Relaxed structures from a DFT study of these cases:
- Mg on Ga's site with added H near the interface of amorphous HfO2 on amorphous InGa3Zn2O8
- Mg on Ga's site near the interface of amorphous HfO2 on amorphous InGa3Zn2O8

They can include metastable forms and reference structures, such as a clean host or a free molecule. Learned potentials proposed many of the starting structures, and made any amorphous part.

A periodic cell (Ga29HHf40In10MgO160Zn20, charge +1, net moment 1 μB), relaxed in r2SCAN:
261
Lattice="11 0 0 0 11 0 0 0 25.96" pbc="T T T"
O 6.281 8.389 0.012
Ga 0.858 4.838 0.188
O 0.612 1.327 0.383
Ga 1.8 9.351 0.547
O 4.513 5.734 0.735
O 4.285 10.984 0.663
O 0.471 8.092 0.857
O 3.435 8.448 0.902
Zn 4.757 1.889 0.975
O 10.264 5.833 0.956
In 9.729 2.426 1.091
O 7.672 9.958 1.318
Zn 7.26 0.845 1.715
O 1.826 5.506 1.671
O 7.172 5.849 1.698
Zn 7.069 7.948 1.762
In 9.794 9.794 1.806
O 1.059 10.371 1.939
Ga 1.401 1.293 2.125
O 6.21 2.609 2.147
Zn 5.698 4.564 2.066
Ga 4.495 9.765 2.087
O 3.155 2.026 2.178
Ga 0.51 6.766 2.272
O 8.98 7.779 2.32
O 0.583 3.032 2.388
In 3.469 6.757 2.447
O 9.321 0.835 2.458
Ga 8.888 5.592 2.519
O 8.882 3.707 2.551
Zn 2.621 3.84 2.697
O 5.23 8.07 2.843
O 5.776 0.055 2.988
O 1.718 7.845 3.155
O 4.237 4.891 3.375
O 3.355 10.154 3.489
Zn 7.544 2.855 3.633
O 10.579 5.798 3.559
Zn 4.054 1.009 3.695
Ga 1.509 9.654 3.72
Ga 0.158 4.067 3.893
O 10.301 9.618 3.958
O 1.165 0.75 4.059
O 8.159 6.027 4.277
In 10.076 0.776 4.488
In 9.033 7.938 4.47
Ga 6.738 10.644 4.483
O 1.893 4.272 4.566
Ga 5.438 7.865 4.697
O 7.083 8.877 4.699
O 8.015 0.968 4.934
O 3.478 6.901 4.874
O 10.231 2.952 5.027
O 6.62 3.523 5.136
Ga 3.466 5.048 5.159
O 3.683 1.948 5.273
Ga 7.218 5.173 5.559
O 1.614 9.327 5.585
O 5.886 6.414 5.701
O 5.877 0.244 6
In 1.894 1.214 6.004
Ga 2.757 8.034 6.112
Zn 5.056 2.882 6.177
O 4.574 8.696 6.338
O 9.706 7.894 6.426
O 10.788 0.303 6.538
Zn 10.995 9.297 6.657
Ga 7.467 1.13 6.768
Ga 10.433 3.367 6.8
O 4.067 4.51 6.834
Ga 4.731 10.384 7.113
O 1.041 2.611 7.313
O 10.529 5.112 7.294
O 7.934 5.187 7.285
O 3.02 0.004 7.394
Zn 5.641 7.229 7.381
O 6.297 2.319 7.605
O 9.066 2.284 7.564
Ga 9.136 6.603 7.604
O 2.023 7.453 7.696
O 8.289 10.74 7.784
Ga 9.925 0.584 8.206
Zn 0.912 5.91 8.246
O 7.367 7.633 8.256
O 0.358 9.825 8.647
In 7.706 3.6 8.708
O 5.737 10.416 8.652
Ga 4.195 4.651 8.758
O 4.52 6.664 8.848
Ga 7.436 9.416 8.844
Ga 2.172 10.312 8.883
Zn 1.779 2.606 9.002
O 3.786 2.832 9.142
O 10.218 6.954 9.134
Zn 5.434 1.568 9.195
Ga 2.834 7.38 9.431
O 5.996 4.635 9.554
O 2.379 5.442 9.555
O 3.445 9.166 9.576
O 1.943 0.737 9.969
O 9.887 0.977 10.037
Ga 10.709 8.648 9.981
O 7.113 2.03 10.112
In 6.273 6.661 10.119
O 8.928 9.29 10.131
O 8.882 4.031 10.465
O 6.428 8.834 10.482
Mg 9.684 5.785 10.603
O 1.338 7.817 10.593
Ga 4.865 9.902 10.61
O 4.813 0.73 10.79
O 1.248 3.086 10.776
Ga 8.299 0.968 11.025
Zn 0.475 0.41 11.13
In 3.255 2.014 11.24
O 8.113 6.726 11.195
Ga 1.893 4.808 11.381
Zn 7.284 3.513 11.582
O 3.592 4.058 11.664
O 0.096 5.233 11.722
Ga 7.935 8.935 11.685
O 5.115 6.723 11.863
O 0.064 9.581 11.852
In 10.31 3.144 12.011
H 7.884 6.633 12.14
O 7.656 10.712 12.22
O 4.59 9.449 12.376
O 8.341 2.096 12.533
Ga 4.755 5.1 12.534
Ga 1.141 8.033 12.491
O 10.987 1.285 12.798
O 2.168 6.346 12.837
O 2.833 0.915 12.943
O 6.285 4.199 12.982
Zn 5.705 8.093 13.187
O 7.649 8.087 13.27
O 1.338 3.66 13.407
O 10.607 7.362 13.379
Zn 10.38 10.422 13.463
Zn 3.467 10.207 13.646
O 9.725 4.188 13.811
Hf 0.307 5.472 13.859
O 2.119 8.645 14.043
Hf 7.408 0.854 14.108
Hf 1.564 1.875 14.145
O 4.322 5.271 14.377
Zn 9.027 7.501 14.577
O 5.721 2.054 14.704
Hf 3.185 6.943 14.711
O 8.92 10.691 14.717
O 4.936 7.984 14.941
O 0.537 10.812 15.041
Hf 5.755 4.045 15.054
O 6.122 10.631 15.266
O 8.457 2.154 15.355
O 1.69 5.684 15.378
O 3.03 2.429 15.519
O 3.302 10.586 15.537
O 7.342 5.094 15.6
O 10.098 5.959 15.607
O 0.391 2.188 15.794
Hf 9.146 4.111 15.81
Hf 9.929 0.857 16.117
Hf 4.595 1.006 16.118
O 7.978 7.961 16.114
Hf 1.565 9.479 16.168
Hf 6.171 8.887 16.436
O 2.713 7.71 16.599
O 10.993 8.122 16.693
O 5.412 3.954 17.031
O 10.96 4.134 17.059
Hf 0.687 6.217 17.08
Hf 1.826 3.001 17.165
O 5.485 7.191 17.526
O 10.13 10.394 17.504
O 5.941 1.213 17.615
O 8.44 4.277 17.72
Hf 9.139 8.512 17.745
Hf 6.848 5.626 17.811
O 9.509 1.839 17.893
O 3.492 1.887 17.907
O 4.942 9.717 17.936
O 7.492 9.712 17.909
O 2.134 10.129 17.901
O 2.186 4.838 18.02
Hf 3.689 8.085 18.438
O 1.034 1.811 18.587
O 8.24 6.861 18.663
Hf 5.272 2.849 18.807
Hf 10.053 3.655 18.903
O 10.752 5.778 18.906
O 1.658 7.525 18.983
Hf 6.402 10.949 19.227
Hf 10.066 0.429 19.264
Hf 2.665 0.518 19.332
O 6.072 4.774 19.426
O 10.137 8.452 19.546
O 3.845 6.468 19.676
O 6.912 2.099 19.798
Hf 1.78 5.631 19.924
O 4.623 0.939 20.002
O 3.247 9.426 20.094
O 8.356 10.814 20.127
O 0.768 10.8 20.192
O 0.718 3.921 20.336
O 8.847 4.539 20.262
O 4.178 3.449 20.433
Hf 9.464 6.511 20.443
O 9.842 2.097 20.47
Hf 0.971 8.782 20.514
O 6.133 9.751 20.936
O 2.354 1.618 21.144
Hf 4.741 5.327 21.18
Hf 7.62 3.255 21.281
O 0.407 6.802 21.271
O 8.047 7.689 21.311
Hf 0.548 2.304 21.533
O 2.659 5.6 21.749
Hf 8.096 9.632 21.806
Hf 4.363 9.047 21.863
O 10.259 9.471 21.94
Hf 4.204 2.012 21.998
O 6.639 4.899 21.984
O 5.292 7.182 22.021
O 2.277 8.444 22.159
O 6.222 2.142 22.503
O 9.14 5.722 22.475
O 4.214 10.963 22.522
O 8.698 2.809 22.941
O 4.237 3.972 22.901
Hf 7.235 6.674 22.939
O 0.471 3.479 23.136
Hf 1.622 6.766 23.076
O 0.418 0.935 23.232
O 7.188 8.708 23.49
O 8.655 10.771 23.491
Hf 10.653 10.153 23.743
Hf 9.652 4.376 23.87
O 3.163 1.717 24.027
O 0.322 8.205 23.981
O 4.274 8.921 24.017
Hf 7.095 2.196 24.395
O 3.093 6.356 24.413
O 0.305 5.79 24.521
O 5.785 5.958 24.464
Hf 3.913 10.861 24.555
O 6.057 0.312 24.68
Hf 1.26 2.172 24.667
O 8.46 6.583 24.738
Hf 4.129 4.472 24.783
O 1.911 10.296 24.952
O 8.026 3.919 25.062
Hf 7.484 9.959 25.131
Hf 4.622 7.448 25.345
O 5.42 3.002 25.404
Hf 10.175 7.35 25.397
O 10.662 3.491 25.529
O 2.322 3.814 25.48
O 9.58 9.416 25.507
Zn 7.19 5.471 25.798
O 8.182 1.266 25.902

A periodic cell (Ga29HHf40In10MgO160Zn20, charge +1, net moment 1 μB), relaxed in r2SCAN:
261
Lattice="11 0 0 0 11 0 0 0 25.96" pbc="T T T"
O 6.304 8.387 0.001
Ga 0.866 4.848 0.203
O 0.632 1.334 0.371
Ga 1.819 9.352 0.545
O 4.524 5.741 0.727
O 4.28 10.989 0.657
O 0.555 8.037 0.811
O 3.459 8.457 0.909
Zn 4.769 1.889 0.984
O 10.273 5.829 0.957
In 9.736 2.438 1.086
O 7.69 9.967 1.327
Zn 7.28 0.858 1.717
O 1.838 5.506 1.687
O 7.184 5.863 1.709
Zn 7.083 7.968 1.784
In 9.785 9.822 1.825
O 1.039 10.361 1.926
Ga 1.405 1.293 2.12
O 6.222 2.615 2.139
Zn 5.722 4.57 2.086
Ga 4.503 9.771 2.09
O 3.159 2.025 2.173
Ga 0.514 6.774 2.275
O 9.042 7.787 2.316
O 0.594 3.036 2.377
O 9.343 0.862 2.464
O 8.896 3.714 2.549
Ga 8.9 5.597 2.523
In 3.475 6.763 2.457
Zn 2.637 3.838 2.699
O 5.237 8.073 2.856
O 5.768 0.054 2.981
O 1.715 7.852 3.165
O 4.25 4.894 3.373
O 3.344 10.163 3.476
Zn 7.559 2.855 3.625
O 10.591 5.797 3.564
Zn 4.059 1.01 3.694
Ga 1.504 9.663 3.721
Ga 0.174 4.069 3.884
O 10.312 9.639 3.983
O 1.174 0.753 4.051
O 8.172 6.041 4.281
In 10.086 0.797 4.496
In 9.062 7.941 4.47
Ga 6.749 10.644 4.461
O 1.906 4.27 4.568
Ga 5.465 7.864 4.706
O 7.108 8.88 4.687
O 8.017 0.978 4.918
O 3.491 6.892 4.87
O 10.245 2.961 5.024
O 6.621 3.546 5.106
Ga 3.481 5.039 5.16
O 3.692 1.967 5.261
Ga 7.234 5.177 5.561
O 1.63 9.334 5.591
O 5.911 6.425 5.723
O 5.874 0.239 5.972
In 1.914 1.221 5.997
Ga 2.773 8.035 6.098
Zn 5.079 2.883 6.162
O 4.59 8.684 6.341
O 9.719 7.9 6.436
O 10.814 0.321 6.546
Zn 0 9.316 6.647
Ga 7.455 1.12 6.747
Ga 10.464 3.38 6.793
O 4.097 4.514 6.839
Ga 4.751 10.375 7.105
O 1.08 2.639 7.293
O 10.537 5.129 7.279
O 7.942 5.18 7.294
O 3.047 0.017 7.394
Zn 5.653 7.213 7.413
O 6.318 2.32 7.582
O 9.103 2.299 7.561
Ga 9.14 6.603 7.606
O 2.071 7.442 7.693
O 8.308 10.741 7.736
Ga 9.918 0.608 8.197
Zn 0.926 5.928 8.21
O 7.391 7.618 8.277
O 0.4 9.811 8.638
O 5.772 10.394 8.625
In 7.728 3.565 8.694
Ga 4.237 4.638 8.758
Ga 7.44 9.422 8.811
O 4.572 6.622 8.897
Ga 2.204 10.302 8.874
Zn 1.807 2.575 8.988
O 10.23 6.947 9.148
Zn 5.449 1.522 9.188
O 3.789 2.852 9.174
Ga 2.882 7.37 9.424
O 2.374 5.442 9.53
O 6.046 4.6 9.612
O 3.481 9.158 9.561
Ga 10.72 8.646 9.947
O 1.965 0.72 9.976
O 9.902 0.977 10.036
O 7.177 1.954 10.069
O 8.945 9.354 10.069
In 6.369 6.622 10.188
O 8.839 4.069 10.497
O 6.411 8.819 10.494
Mg 9.641 5.808 10.635
O 1.379 7.835 10.589
O 1.138 3.061 10.731
Ga 4.855 9.888 10.664
O 4.834 0.706 10.822
Ga 8.308 0.879 11.028
Zn 0.479 0.396 11.116
In 3.276 1.969 11.246
Ga 1.829 4.745 11.249
O 8.223 6.954 11.292
Zn 7.191 3.428 11.504
Ga 7.952 8.84 11.614
O 3.486 4.021 11.705
O 0.114 5.286 11.72
O 5.089 6.651 11.841
O 0.059 9.552 11.875
In 10.231 3.136 11.977
O 7.768 10.58 12.263
O 4.531 9.371 12.399
O 8.245 2.031 12.535
Ga 4.683 5.051 12.538
Ga 1.247 8.065 12.465
H 9.869 7.371 12.702
O 10.896 1.259 12.762
O 2.732 0.889 12.938
O 6.21 4.113 12.922
O 2.176 6.386 12.916
Zn 5.643 8 13.151
O 10.599 7.383 13.335
O 7.648 7.869 13.288
O 1.282 3.616 13.409
Zn 10.296 10.423 13.449
Zn 3.475 10.216 13.662
O 9.691 4.227 13.759
Hf 0.383 5.395 13.85
Hf 7.348 0.837 14.104
Hf 1.439 1.806 14.146
O 2.065 8.649 14.105
O 4.365 5.255 14.409
O 5.636 2.047 14.701
O 8.871 10.679 14.738
Zn 8.495 6.775 14.769
Hf 3.195 6.93 14.752
O 4.954 7.957 14.95
Hf 5.865 4.048 14.997
O 0.525 10.916 15.084
O 6.074 10.623 15.267
O 8.322 2.132 15.367
O 7.478 5.134 15.427
O 1.721 5.628 15.41
O 2.856 2.325 15.552
O 0.056 2.373 15.631
O 10.153 5.888 15.575
O 3.3 10.55 15.556
Hf 9.325 3.94 15.819
Hf 9.846 0.84 16.12
Hf 4.558 1.011 16.129
O 7.889 7.904 16.177
Hf 1.535 9.499 16.18
Hf 6.126 8.907 16.474
O 2.673 7.704 16.618
O 10.977 8.116 16.695
O 5.528 3.989 16.986
O 0.015 4.153 17.134
Hf 0.722 6.248 17.103
Hf 1.812 3.037 17.184
O 10.162 10.4 17.506
O 5.923 1.223 17.607
O 8.469 4.33 17.624
O 5.448 7.201 17.551
Hf 9.139 8.524 17.741
Hf 6.856 5.666 17.814
O 9.469 1.866 17.885
O 3.505 1.961 17.927
O 7.505 9.758 17.879
O 2.158 10.119 17.906
O 2.233 4.854 18.047
O 4.937 9.732 17.975
O 1.018 1.756 18.49
Hf 3.663 8.104 18.466
O 8.242 6.89 18.678
Hf 5.294 2.886 18.787
Hf 10.024 3.682 18.925
O 10.748 5.805 18.909
O 1.642 7.537 18.988
Hf 6.408 10.977 19.24
Hf 10.073 0.448 19.258
Hf 2.679 0.528 19.334
O 6.063 4.829 19.401
O 10.131 8.481 19.541
O 3.825 6.505 19.716
O 6.92 2.129 19.784
Hf 1.773 5.646 19.943
O 4.632 0.95 19.998
O 3.232 9.453 20.108
O 8.366 10.835 20.128
O 8.799 4.566 20.226
O 0.774 10.828 20.191
O 0.713 3.912 20.295
O 4.224 3.464 20.436
Hf 9.463 6.532 20.448
O 9.848 2.117 20.463
Hf 0.962 8.804 20.538
O 6.144 9.772 20.946
O 2.357 1.662 21.112
Hf 4.735 5.344 21.202
Hf 7.615 3.265 21.306
O 0.407 6.816 21.272
O 8.055 7.709 21.314
Hf 0.545 2.317 21.55
O 2.644 5.584 21.761
Hf 8.11 9.649 21.82
Hf 4.367 9.06 21.876
O 10.282 9.491 21.936
Hf 4.211 2.03 22.003
O 6.638 4.91 21.977
O 5.304 7.198 22.029
O 2.283 8.446 22.162
O 9.144 5.714 22.441
O 6.231 2.146 22.497
O 4.209 10.979 22.515
O 8.704 2.833 22.95
O 4.247 3.987 22.907
Hf 7.247 6.685 22.943
O 0.47 3.506 23.128
Hf 1.627 6.768 23.094
O 0.434 0.949 23.225
O 7.233 8.707 23.504
O 8.681 10.775 23.499
Hf 10.673 10.162 23.756
Hf 9.639 4.417 23.897
O 3.164 1.73 24.015
O 0.309 8.204 23.965
O 4.289 8.937 24.015
Hf 7.105 2.199 24.41
O 3.11 6.372 24.405
O 0.315 5.798 24.526
O 5.805 5.968 24.461
Hf 3.918 10.875 24.556
O 6.066 0.312 24.677
Hf 1.266 2.198 24.665
O 8.503 6.519 24.714
Hf 4.144 4.487 24.799
O 1.915 10.287 24.941
O 8.026 3.917 25.085
Hf 7.499 9.973 25.161
O 5.421 3 25.4
Hf 10.188 7.363 25.41
Hf 4.646 7.463 25.354
O 10.671 3.501 25.524
O 2.331 3.831 25.479
O 9.606 9.418 25.52
Zn 7.194 5.481 25.813
O 8.205 1.265 25.881

A periodic cell (Ga29HHf40In10MgO160Zn20, charge +1, net moment 1 μB), relaxed in r2SCAN:
261
Lattice="11 0 0 0 11 0 0 0 25.96" pbc="T T T"
Ga 0.887 4.835 0.204
O 0.656 1.328 0.377
Ga 1.833 9.351 0.551
O 4.542 5.734 0.73
O 4.298 10.986 0.658
O 0.549 8.053 0.824
O 3.473 8.453 0.907
Zn 4.791 1.884 0.99
O 10.295 5.825 0.952
In 9.757 2.437 1.093
O 7.714 9.96 1.316
Zn 7.304 0.851 1.714
O 1.856 5.506 1.682
O 7.2 5.86 1.712
Zn 7.099 7.967 1.784
In 9.806 9.81 1.825
O 1.062 10.362 1.935
Ga 1.426 1.292 2.127
O 6.242 2.616 2.139
Zn 5.736 4.57 2.092
Ga 4.517 9.772 2.093
O 3.179 2.026 2.179
Ga 0.531 6.772 2.273
O 9.05 7.78 2.328
O 0.613 3.037 2.374
O 9.359 0.857 2.464
Ga 8.914 5.604 2.533
In 3.49 6.764 2.458
O 8.916 3.718 2.553
Zn 2.658 3.838 2.705
O 5.249 8.076 2.855
O 5.787 0.055 2.978
O 1.734 7.853 3.159
O 4.262 4.906 3.381
O 3.363 10.163 3.483
Zn 7.577 2.859 3.628
O 10.609 5.798 3.561
Zn 4.078 1.01 3.703
Ga 1.522 9.66 3.728
Ga 0.187 4.07 3.881
O 10.321 9.641 3.983
O 1.185 0.754 4.055
O 8.193 6.045 4.293
In 10.095 0.798 4.499
In 9.07 7.949 4.484
Ga 6.763 10.656 4.466
O 1.92 4.271 4.565
Ga 5.465 7.881 4.709
O 7.113 8.891 4.694
O 8.027 0.998 4.915
O 3.487 6.905 4.888
O 10.263 2.964 5.026
O 6.632 3.559 5.103
Ga 3.483 5.056 5.166
O 3.7 1.974 5.263
Ga 7.24 5.19 5.566
O 1.631 9.332 5.596
O 5.908 6.431 5.712
O 5.881 0.264 5.965
In 1.915 1.237 5.995
Ga 2.775 8.042 6.127
Zn 5.084 2.902 6.155
O 4.594 8.706 6.343
O 9.722 7.916 6.453
O 10.816 0.334 6.553
Ga 7.456 1.158 6.745
Zn 0.007 9.329 6.665
Ga 10.477 3.407 6.792
O 4.098 4.526 6.843
Ga 4.753 10.404 7.097
O 1.089 2.654 7.291
O 7.936 5.207 7.306
O 10.546 5.153 7.279
O 3.045 0.029 7.392
Zn 5.659 7.233 7.4
O 9.11 2.333 7.559
O 6.32 2.358 7.58
Ga 9.132 6.629 7.632
O 2.068 7.47 7.729
O 8.3 10.78 7.736
Ga 9.914 0.64 8.199
Zn 0.909 5.955 8.259
O 7.374 7.654 8.258
O 0.413 9.816 8.643
O 5.756 10.45 8.626
In 7.738 3.598 8.699
Ga 4.242 4.662 8.757
Ga 7.425 9.455 8.8
O 4.565 6.646 8.881
Ga 2.211 10.312 8.876
Zn 1.854 2.579 8.966
Zn 5.438 1.556 9.192
O 3.808 2.883 9.197
O 10.223 6.937 9.175
Ga 2.874 7.4 9.468
O 6.039 4.61 9.649
O 2.4 5.475 9.558
O 3.481 9.183 9.607
Ga 10.728 8.648 9.948
O 1.97 0.735 9.97
O 9.922 1.018 10.038
O 7.192 1.963 10.04
O 8.949 9.322 10.008
In 6.299 6.662 10.191
O 8.845 4.083 10.525
O 6.405 8.879 10.489
O 1.359 7.842 10.635
O 1.238 3.096 10.718
Mg 9.606 5.877 10.725
Ga 4.856 9.946 10.688
O 4.833 0.769 10.857
Ga 8.319 0.917 11.033
Zn 0.515 0.355 11.13
In 3.242 1.996 11.288
Ga 1.877 4.816 11.278
O 8.088 6.902 11.275
Zn 7.121 3.428 11.472
Ga 7.989 8.792 11.56
O 0.116 5.257 11.692
In 10.338 3.141 11.822
O 3.487 4.029 11.818
O 4.993 6.707 11.848
O 10.985 9.558 11.861
O 7.988 10.539 12.245
Ga 1.066 8.063 12.529
O 4.59 9.497 12.45
O 8.043 2.007 12.565
Ga 4.72 5.088 12.576
O 10.761 1.252 12.694
O 2.558 0.89 12.92
O 2.115 6.362 12.916
O 6.285 4.206 12.967
Zn 5.628 8.05 13.151
Zn 9.935 10.491 13.24
O 7.6 7.955 13.255
O 1.027 3.572 13.411
H 8.572 4.685 13.365
O 10.533 7.308 13.378
O 9.42 4.285 13.613
Zn 3.363 10.234 13.632
Hf 0.359 5.449 13.834
Hf 7.226 0.895 14.127
O 2.023 8.662 14.096
Hf 1.271 1.758 14.197
O 4.357 5.278 14.437
Zn 9.03 7.346 14.623
O 5.474 2.035 14.688
Hf 3.167 6.957 14.739
O 8.737 10.679 14.756
O 4.924 7.971 14.949
Hf 5.813 4.028 15.047
O 0.443 10.973 15.14
O 5.989 10.616 15.293
O 8.11 2.143 15.426
O 10.695 2.402 15.424
O 1.715 5.627 15.383
O 3.2 10.566 15.543
O 2.676 2.317 15.587
O 7.408 5.056 15.588
O 10.158 5.777 15.581
Hf 9.234 3.934 15.891
Hf 9.72 0.813 16.113
O 7.975 7.928 16.089
Hf 4.522 0.943 16.157
Hf 1.462 9.522 16.189
Hf 6.152 8.868 16.434
O 2.643 7.7 16.61
O 10.942 8.049 16.653
O 5.426 3.946 17.015
O 0.067 4.046 17.137
Hf 0.734 6.197 17.089
Hf 1.901 3.05 17.297
O 5.488 7.184 17.527
O 10.201 10.356 17.489
O 5.94 1.195 17.605
O 8.502 4.265 17.707
Hf 9.143 8.493 17.748
Hf 6.87 5.623 17.764
O 9.462 1.816 17.903
O 3.53 1.902 17.947
O 4.928 9.722 17.907
O 7.51 9.721 17.865
O 2.156 10.075 17.917
O 2.285 4.897 18.044
Hf 3.667 8.099 18.436
O 1.027 1.718 18.511
O 8.258 6.844 18.642
Hf 5.326 2.846 18.804
Hf 10.084 3.62 18.946
O 10.774 5.755 18.901
O 1.655 7.526 18.997
Hf 10.121 0.404 19.245
Hf 6.442 10.957 19.23
Hf 2.709 0.469 19.355
O 6.106 4.779 19.39
O 10.149 8.442 19.538
O 3.856 6.5 19.703
O 6.959 2.087 19.791
O 4.667 0.922 20.003
Hf 1.8 5.646 19.952
O 3.276 9.434 20.099
O 8.402 10.795 20.106
O 0.809 10.789 20.208
O 0.788 3.872 20.279
O 8.871 4.519 20.263
O 4.237 3.442 20.434
Hf 9.48 6.496 20.442
O 9.903 2.067 20.469
Hf 0.974 8.773 20.544
O 6.17 9.746 20.928
O 2.393 1.617 21.115
Hf 4.767 5.329 21.181
Hf 7.633 3.248 21.304
O 0.422 6.78 21.275
O 8.073 7.681 21.299
Hf 0.587 2.284 21.554
O 2.68 5.579 21.76
Hf 8.133 9.623 21.807
Hf 4.398 9.038 21.872
O 10.301 9.458 21.934
Hf 4.239 2.011 22.009
O 6.662 4.897 21.969
O 5.325 7.177 22.026
O 2.308 8.424 22.149
O 6.254 2.13 22.499
O 9.163 5.714 22.456
O 4.244 10.959 22.517
O 8.727 2.816 22.943
O 4.273 3.973 22.903
Hf 7.265 6.672 22.947
O 0.498 3.486 23.123
Hf 1.654 6.752 23.099
O 0.458 0.93 23.228
O 7.239 8.697 23.486
O 8.701 10.756 23.485
Hf 10.692 10.145 23.752
Hf 9.668 4.393 23.886
O 3.189 1.713 24.011
O 0.347 8.193 23.968
O 4.305 8.918 24.013
Hf 7.126 2.192 24.413
O 3.13 6.357 24.409
O 0.335 5.783 24.521
O 5.823 5.955 24.462
Hf 3.941 10.857 24.557
O 6.09 0.301 24.681
Hf 1.292 2.182 24.67
O 8.51 6.543 24.725
Hf 4.169 4.475 24.793
O 1.936 10.283 24.944
O 8.046 3.921 25.067
Hf 7.521 9.956 25.15
O 5.443 2.99 25.399
Hf 10.211 7.349 25.405
Hf 4.664 7.45 25.36
O 10.693 3.489 25.522
O 2.353 3.819 25.476
O 9.625 9.408 25.507
Zn 7.22 5.478 25.817
O 8.231 1.268 25.88
O 6.321 8.379 25.957
